Relaxed structures: P42/mnm IrO2(100) on Pnma TiSi(001)

5 cells of IrO2(100) on 3 of TiSi(001), with [012] along [1-10]; the film is strained by +4.6% and −4.2% in the plane and +0.2% along its normal. The learned potential PET-MAD placed the film on the substrate, for up to three pairs of terminations. DFT then relaxed up to 6 Å on each side of the interface, with the rest of the substrate held and the rest of the film rigid, and the same atoms of each slab alone.

The interface (30 Ir, 60 O, 30 Si and 30 Ti atoms), relaxed in r2SCAN+rVV10:
150
Lattice="3.6269 6.4998 0 -7.2539 6.4998 0 0 0 38.4" pbc="T T F"
Si -4.535 6.716 6.638
Si -0.908 6.716 6.638
Si 2.719 6.716 6.638
Ti 0.904 1.908 6.736
Ti -2.723 8.408 6.736
Ti 0.904 8.408 6.736
Si -0.909 3.554 7.562
Si -4.536 10.054 7.562
Si -0.909 10.054 7.562
Ti -2.722 5.382 7.797
Ti 0.905 5.382 7.797
Ti -2.722 11.882 7.797
Ti -0.908 1.163 9.085
Si -2.721 2.981 9.12
Si 0.906 2.981 9.12
Ti -4.535 7.663 9.085
Ti -0.908 7.663 9.085
Si -2.721 9.481 9.12
Ti -4.534 4.403 10.245
Ti -0.907 4.403 10.245
Si -6.348 6.213 10.196
Si -2.721 6.213 10.196
Si 0.906 6.213 10.196
Ti -4.534 10.903 10.245
Ti 0.907 2.107 11.533
Ti -2.72 8.607 11.533
Ti 0.907 8.607 11.533
Si -4.534 6.786 11.616
Si -0.907 6.786 11.616
Si 2.72 6.786 11.616
Si -0.907 3.536 12.666
Ti 0.912 5.34 12.711
Ti -2.72 5.353 12.738
Si -4.534 10.036 12.666
Si -0.907 10.036 12.666
Ti -2.714 11.851 12.751
Ti -0.881 1.128 14.007
Ti -4.544 7.635 14.044
Ti -0.914 7.653 14
Si -2.71 2.971 14.083
Si -2.721 9.478 14.125
Si 0.901 2.945 14.194
Si -2.7 6.225 15.14
Si 0.893 6.225 15.061
Ti -0.901 4.428 15.249
Si -6.326 6.163 15.203
Ti -4.489 4.362 15.316
Ti -4.55 10.847 15.323
Ti 1.063 8.558 16.406
Si 2.7 6.703 16.5
Ti -2.835 8.687 16.533
Si -4.509 6.785 16.551
Si -0.937 6.897 16.601
Ti 0.773 1.963 16.93
Ti 0.867 5.382 17.527
Si -1.166 3.751 17.693
Si -0.772 9.338 17.79
Si -4.422 10.454 17.965
Ti -6.051 5.572 18.154
Ti -2.942 6.561 18.531
O 0.337 0.885 18.657
O -1.98 4.919 18.82
O -4.162 9.001 18.808
O -1.277 10.483 18.974
O 0.81 6.332 19.127
Ir 2.716 5.908 19.63
Ir -5.163 7.349 19.643
Ir -2.273 8.75 19.629
Ir -3.033 3.409 19.724
Ir -0.14 4.655 19.759
O -6.195 5.748 20.316
O -3.234 7.149 20.381
O -1.19 3.136 20.495
O 1.679 4.523 20.57
O -0.483 8.494 20.558
O 2.104 7.134 21.204
O -5.938 8.492 21.184
O -3.67 4.545 21.252
O -0.794 5.828 21.265
O -3.009 9.742 21.257
Ir -0.497 2.106 22.007
Ir -2.633 6.043 22.017
Ir 0.242 7.341 21.995
Ir -4.857 9.926 22.027
Ir -1.929 11.231 21.985
O -2.329 2.278 22.832
O 0.553 3.572 22.836
O -4.501 6.215 22.784
O -1.589 7.503 22.828
O -3.778 11.399 22.801
O 0.22 0.973 23.413
O -1.979 4.897 23.444
O 0.941 6.18 23.402
O -4.143 8.779 23.422
O -1.256 10.112 23.443
Ir -3.035 3.443 24.24
Ir -0.131 4.745 24.238
Ir 2.775 6.04 24.232
Ir -5.204 7.336 24.232
Ir -2.306 8.646 24.239
O -1.2 3.312 25.076
O 1.701 4.612 25.076
O -6.278 5.912 25.076
O -3.376 7.212 25.076
O -0.475 8.512 25.076
O -3.743 4.612 25.634
O -0.841 5.912 25.634
O 2.061 7.212 25.634
O -5.919 8.512 25.634
O -3.017 9.812 25.634
Ir -0.501 2.138 26.476
Ir -2.677 6.038 26.476
Ir 0.224 7.338 26.476
Ir -4.854 9.938 26.476
Ir -1.952 11.238 26.476
O -2.34 2.272 27.321
O 0.562 3.572 27.321
O -4.516 6.172 27.321
O -1.614 7.472 27.321
O -3.791 11.371 27.321
O 0.207 0.974 27.884
O -1.969 4.873 27.884
O 0.933 6.173 27.884
O -4.145 8.773 27.884
O -1.243 10.073 27.884
Ir -3.028 3.436 28.737
Ir -0.127 4.736 28.737
Ir 2.775 6.036 28.737
Ir -5.204 7.336 28.737
Ir -2.303 8.636 28.737
O -1.177 3.277 29.556
O 1.725 4.577 29.556
O -6.255 5.877 29.556
O -3.353 7.177 29.556
O -0.451 8.477 29.556
O -3.688 4.595 30.154
O -0.787 5.895 30.154
O 2.115 7.195 30.154
O -5.865 8.495 30.154
O -2.963 9.795 30.154
Ir -0.465 2.199 30.978
Ir -2.641 6.099 30.978
Ir 0.261 7.399 30.978
Ir -4.817 9.999 30.978
Ir -1.915 11.299 30.978
O -2.165 2.041 31.965
O 0.737 3.341 31.965
O -4.341 5.941 31.965
O -1.44 7.241 31.965
O -3.616 11.14 31.965

The strained slab of P42/mnm IrO2(100) alone (30 Ir and 60 O atoms), relaxed in r2SCAN+rVV10:
90
Lattice="3.6269 6.4998 0 -7.2539 6.4998 0 0 0 26.88" pbc="T T F"
O -1.798 4.367 6.93
O 1.104 5.667 6.93
O -6.876 6.967 6.931
O -3.974 8.267 6.931
O -1.072 9.567 6.931
Ir -2.949 3.107 7.846
Ir -0.047 4.407 7.846
Ir 2.854 5.707 7.846
Ir -5.125 7.006 7.846
Ir -2.223 8.306 7.846
O -1.105 2.888 8.635
O 1.796 4.188 8.635
O -3.281 6.788 8.635
O -0.379 8.088 8.635
O -2.556 11.988 8.635
O -3.682 4.165 9.287
O -0.781 5.465 9.287
O 2.121 6.765 9.287
O -5.858 8.065 9.287
O -2.957 9.364 9.287
Ir -0.454 1.75 10.071
Ir -2.631 5.65 10.071
Ir 0.271 6.95 10.071
Ir -4.807 9.55 10.072
Ir -1.905 10.85 10.071
O 0.611 3.194 10.905
O -4.467 5.794 10.905
O -1.565 7.094 10.905
O 1.336 8.394 10.905
O -3.742 10.994 10.905
O 0.243 0.583 11.491
O -1.934 4.482 11.491
O 0.968 5.782 11.491
O -4.11 8.382 11.491
O -1.208 9.682 11.491
Ir -3 3.048 12.322
Ir -0.099 4.348 12.322
Ir 2.803 5.648 12.322
Ir -5.176 6.948 12.322
Ir -2.275 8.248 12.322
O -1.171 2.916 13.159
O 1.731 4.216 13.159
O -3.347 6.816 13.159
O -0.445 8.116 13.159
O -2.621 12.016 13.159
O -3.713 4.216 13.717
O -0.811 5.516 13.717
O 2.09 6.816 13.717
O -5.889 8.116 13.717
O -2.987 9.415 13.717
Ir -0.472 1.742 14.559
Ir -2.648 5.642 14.559
Ir 0.254 6.942 14.559
Ir -4.824 9.541 14.559
Ir -1.922 10.841 14.559
O 0.591 3.176 15.405
O -4.486 5.776 15.405
O -1.585 7.075 15.405
O 1.317 8.375 15.405
O -3.761 10.975 15.405
O 0.237 0.577 15.967
O -1.939 4.477 15.967
O 0.963 5.777 15.967
O -4.115 8.377 15.967
O -1.214 9.677 15.967
Ir -2.999 3.04 16.82
Ir -0.097 4.34 16.82
Ir 2.805 5.639 16.82
Ir -5.175 6.939 16.82
Ir -2.273 8.239 16.82
O -1.147 2.881 17.64
O 1.754 4.181 17.64
O -3.323 6.781 17.64
O -0.422 8.081 17.64
O -2.598 11.981 17.64
O -3.659 4.198 18.237
O -0.757 5.498 18.237
O 2.144 6.798 18.237
O -5.835 8.098 18.237
O -2.933 9.398 18.237
Ir -0.435 1.803 19.061
Ir -2.611 5.703 19.061
Ir 0.291 7.003 19.061
Ir -4.787 9.602 19.061
Ir -1.886 10.902 19.061
O 0.766 2.945 20.048
O -4.311 5.544 20.048
O -1.41 6.844 20.048
O 1.492 8.144 20.048
O -3.586 10.744 20.048
